Relaxed structures from a DFT study of gaseous Ni(CO)3(PMe3); name: tricarbonyl(trimethylphosphine)nickel

They can include metastable forms and fragments. An ion may have rearranged or come apart. Learned potentials proposed many of the starting structures.

The neutral form of Ni(CO)3(PMe3) (6 C, 9 H, 1 Ni, 3 O and 1 P atoms, singlet), relaxed in ωB97X-D3(BJ):
20
pbc="F F F"
Ni 0.912 0.259 -1.523
C -0.019 1.504 -2.458
O -0.638 2.291 -3.009
C 2.552 0.845 -1.014
O 3.568 1.213 -0.642
C 0.965 -1.355 -2.351
O 0.972 -2.391 -2.833
C -1.883 -0.764 0.171
P -0.21 -0.06 0.346
C 0.554 -1.189 1.557
C -0.525 1.425 1.356
H -1.813 -1.739 -0.333
H -2.49 -0.1 -0.461
H -2.379 -0.893 1.145
H 0.696 -2.175 1.092
H 1.545 -0.801 1.836
H -0.061 -1.299 2.463
H 0.435 1.888 1.627
H -1.087 1.189 2.273
H -1.094 2.153 0.759

The cation of Ni(CO)3(PMe3) (6 C, 9 H, 1 Ni, 3 O and 1 P atoms, charge +1, doublet), relaxed in ωB97X-D3(BJ):
20
pbc="F F F"
Ni 0.984 0.26 -1.616
C -0.226 1.526 -2.41
O -1.004 2.255 -2.773
C 2.59 0.913 -0.785
O 3.471 1.279 -0.186
C 0.922 -1.57 -2.2
O 0.819 -2.666 -2.436
C -1.858 -0.693 0.036
P -0.188 -0.049 0.308
C 0.597 -1.219 1.443
C -0.412 1.47 1.267
H -1.807 -1.662 -0.48
H -2.432 0.006 -0.589
H -2.382 -0.827 0.994
H 0.702 -2.2 0.957
H 1.598 -0.858 1.721
H -0.005 -1.337 2.357
H 0.567 1.889 1.539
H -0.981 1.268 2.186
H -0.956 2.215 0.668

The anion of Ni(CO)3(PMe3) (6 C, 9 H, 1 Ni, 3 O and 1 P atoms, charge -1, doublet), relaxed in ωB97X-D3(BJ):
20
pbc="F F F"
Ni 1.037 0.162 -1.389
C -0.283 1.485 -2.169
O -0.263 2.093 -3.189
C 2.505 1.115 -1.138
O 3.422 1.818 -1.016
C 0.988 -1.205 -2.509
O 0.889 -2.053 -3.297
C -1.806 -0.801 0.139
P -0.108 -0.183 0.431
C 0.434 -1.312 1.776
C -0.472 1.333 1.391
H -1.748 -1.804 -0.31
H -2.275 -0.126 -0.594
H -2.417 -0.841 1.057
H 0.569 -2.321 1.359
H 1.412 -0.972 2.151
H -0.285 -1.353 2.612
H 0.473 1.746 1.777
H -1.169 1.158 2.228
H -0.903 2.064 0.69
